Relaxed structures: P-4m2 InGaAs2(100) [zincblende (110)] on F-43m VFeSb(110)

1 cell of InGaAs2(100) on 1 of VFeSb(110), with [010] along [1-10]; the film is strained by −1.7% and −3.2% in the plane and +2.0% along its normal. The learned potential PET-MAD placed the film on the substrate, for up to three pairs of terminations. DFT then relaxed up to 6 Å on each side of the interface, with the rest of the substrate held and the rest of the film rigid, and the same atoms of each slab alone.

The strained slab of P-4m2 InGaAs2(100) [zincblende (110)] alone (12 As, 6 Ga and 6 In atoms), relaxed in r2SCAN+rVV10:
24
Lattice="4.0576 0 0 0 5.7383 0 0 0 38.4" pbc="T T F"
As 2.031 5.35 7.341
Ga 0.002 0.696 8.152
In 2.031 4.008 9.63
As 0.003 2.406 9.866
As 2.032 5.453 11.845
Ga 0.003 1.077 11.94
As 0.003 2.387 14.001
In 2.031 3.975 14
Ga 0.003 1.097 16.106
As 2.032 5.487 16.106
As 0.003 2.387 18.212
In 2.031 3.975 18.211
Ga 0.003 1.097 20.317
As 2.032 5.487 20.316
As 0.003 2.387 22.422
In 2.031 3.975 22.421
Ga 0.003 1.097 24.527
As 2.032 5.487 24.527
As 0.004 2.36 26.643
In 2.032 3.959 26.611
As 2.036 5.486 28.73
Ga 0.008 1.111 28.799
In 2.027 3.549 30.417
As 0 2.123 31.055

The interface (12 As, 11 Fe, 6 Ga, 6 In, 11 Sb and 11 V atoms), relaxed in r2SCAN+rVV10:
57
Lattice="4.0576 0 0 0 5.7383 0 0 0 60.48" pbc="T T F"
Sb 4.057 2.68 7.155
Fe 2.029 4.205 7.582
V 4.056 5.588 7.58
V 2.029 2.849 9.28
Fe 4.056 1.352 9.36
Sb 2.027 5.712 9.492
Sb 4.056 2.826 11.38
Fe 2.026 4.268 11.494
V 0.001 5.696 11.477
Sb 2.029 0 13.457
Fe 0 1.435 13.457
V 2.029 2.869 13.457
V 0 0 15.485
Sb 0 2.869 15.485
Fe 2.029 4.304 15.485
Sb 2.029 0 17.514
Fe 0 1.435 17.514
V 2.029 2.869 17.514
V 0 0 19.543
Sb 0 2.869 19.543
Fe 2.029 4.304 19.543
Sb 2.029 0 21.572
Fe 0 1.435 21.572
V 2.029 2.869 21.572
Sb 0 2.858 23.608
Fe 2.029 4.296 23.588
V 0.001 5.728 23.588
Sb 2.03 0.014 25.594
Fe 0.001 1.413 25.639
V 2.029 2.87 25.647
Sb 4.057 2.847 27.65
Fe 2.028 4.338 27.571
V 0.002 5.669 27.683
As 2.031 5.389 29.633
In 0.003 1.365 30.035
Ga 2.033 4.274 31.845
As 0.004 2.922 32.031
As 2.034 5.494 34.025
In 0.005 1.343 34.098
As 0.005 2.892 36.168
Ga 2.034 4.24 36.168
In 0.004 1.38 38.273
As 2.033 5.531 38.274
As 0.005 2.892 40.378
Ga 2.034 4.24 40.379
In 0.004 1.38 42.483
As 2.033 5.531 42.484
As 0.005 2.892 44.589
Ga 2.034 4.24 44.589
In 0.004 1.38 46.694
As 2.033 5.531 46.695
As 0.007 2.857 48.839
Ga 2.036 4.219 48.76
As 2.037 5.545 50.83
In 0.009 1.413 51.059
Ga 2.029 3.846 52.551
As 0.002 2.757 53.351

The strained slab of P-4m2 InGaAs2(100) [zincblende (110)] alone (12 As, 6 Ga and 6 In atoms), relaxed in r2SCAN+rVV10:
24
Lattice="4.0576 0 0 0 5.7383 0 0 0 38.4" pbc="T T F"
As 2.032 5.236 7.338
In 0.003 0.923 7.969
Ga 2.034 4.228 9.592
As 0.005 2.857 9.662
In 0.006 1.328 11.781
As 2.035 5.464 11.752
As 0.007 2.856 13.871
Ga 2.035 4.204 13.872
In 0.005 1.345 15.977
As 2.035 5.495 15.977
As 0.007 2.856 18.082
Ga 2.035 4.204 18.082
In 0.005 1.345 20.187
As 2.035 5.495 20.188
As 0.007 2.856 22.293
Ga 2.035 4.204 22.293
In 0.005 1.345 24.398
As 2.035 5.495 24.398
As 0.009 2.821 26.543
Ga 2.037 4.184 26.464
As 2.039 5.51 28.534
In 0.011 1.377 28.763
Ga 2.03 3.81 30.254
As 0.003 2.721 31.055
